Relaxed structures: Fm-3m NbN(100) on Fm-3m ZrN(100)

1 cell of NbN(100) on 1 of ZrN(100), with [01-1] along [011]; the film is strained by +4.0% and +4.0% in the plane and −1.3% along its normal. The learned potential PET-MAD placed the film on the substrate, for up to three pairs of terminations. DFT then relaxed up to 6 Å on each side of the interface, with the rest of the substrate held and the rest of the film rigid, and the same atoms of each slab alone.

The interface (12 N, 6 Nb and 6 Zr atoms), relaxed in r2SCAN+rVV10:
24
Lattice="3.2387 0 0 0 3.2387 0 0 0 38.4" pbc="T T F"
N 0.004 0.001 6.866
Zr 1.621 1.62 7.069
N 1.621 1.619 9.221
Zr 3.238 3.237 9.254
N 0 0 11.53
Zr 1.619 1.619 11.53
Zr 0 0 13.82
N 1.619 1.619 13.82
N 3.238 0.004 16.13
Zr 1.619 1.623 16.076
N 1.618 1.621 18.381
Zr 3.238 3.236 18.417
N 3.236 0.034 20.612
Nb 1.616 1.689 20.676
Nb 0.002 2.888 22.732
N 1.621 1.313 22.824
N 0.001 3.156 24.891
Nb 1.619 1.605 24.969
N 1.611 1.187 27.062
Nb 3.23 2.806 27.062
N 0.002 2.822 29.202
Nb 1.621 1.2 29.338
Nb 3.235 2.815 31.249
N 1.621 1.199 31.505

The strained slab of Fm-3m NbN(100) alone (6 N and 6 Nb atoms), relaxed in r2SCAN+rVV10:
12
Lattice="3.2387 0 0 0 3.2387 0 0 0 24" pbc="T T F"
N 3.236 3.213 6.487
Nb 1.615 1.637 6.751
Nb 0.002 2.932 8.713
N 1.621 1.326 8.804
N 0 3.191 10.89
Nb 1.619 1.626 10.966
N 1.616 1.228 13.057
Nb 3.235 2.847 13.057
N 0.007 2.863 15.197
Nb 1.626 1.24 15.333
Nb 0.002 2.856 17.244
N 1.626 1.24 17.5
